Relaxed crystal structures

Sc3Fe2RuGa9 (P4/mmm), relaxed in r2SCAN:
{"group": "P4/mmm", "cell": {"a": 6.14, "c": 6.246}, "sites": [["Sc", "1c", 0.5, 0.5, 0], ["Sc", "2e", 0, 0.5, 0.5], ["Fe", "2f", 0, 0.5, 0], ["Ru", "1b", 0, 0, 0.5], ["Ga", "1d", 0.5, 0.5, 0.5], ["Ga", "8r", 0.2166, 0.2166, 0.2125]]}

LiFe2Ga4 (P4/mmm), relaxed in r2SCAN:
{"group": "P4/mmm", "cell": {"a": 5.955, "c": 2.794}, "sites": [["Li", "1c", 0.5, 0.5, 0], ["Fe", "2f", 0, 0.5, 0], ["Ga", "4k", 0.2298, 0.2298, 0.5]]}

Fe2NiGa4 (I4/mmm), relaxed in r2SCAN:
{"group": "I4/mmm", "cell": {"a": 5.783, "c": 5.734}, "sites": [["Ni", "2a", 0, 0, 0], ["Fe", "4c", 0, 0.5, 0], ["Ga", "8f", 0.25, 0.25, 0.25]]}

Fe2ZnGa4 (I4/mmm), relaxed in r2SCAN:
{"group": "I4/mmm", "cell": {"a": 5.934, "c": 5.867}, "sites": [["Zn", "2a", 0, 0, 0], ["Fe", "4c", 0, 0.5, 0], ["Ga", "8f", 0.25, 0.25, 0.25]]}

LiFe2Ga4 (I4/mmm), relaxed in r2SCAN:
{"group": "I4/mmm", "cell": {"a": 5.961, "c": 5.626}, "sites": [["Li", "2a", 0, 0, 0], ["Fe", "4c", 0, 0.5, 0], ["Ga", "8f", 0.25, 0.25, 0.25]]}

MoFe2Ga4 (I4/mmm), relaxed in r2SCAN:
{"group": "I4/mmm", "cell": {"a": 5.467, "c": 7.225}, "sites": [["Mo", "2a", 0, 0, 0], ["Fe", "4c", 0, 0.5, 0], ["Ga", "8f", 0.25, 0.25, 0.25]]}

TiFe2Ga4 (I4/mmm), relaxed in r2SCAN:
{"group": "I4/mmm", "cell": {"a": 5.464, "c": 7.377}, "sites": [["Ti", "2a", 0, 0, 0], ["Fe", "4c", 0, 0.5, 0], ["Ga", "8f", 0.25, 0.25, 0.25]]}
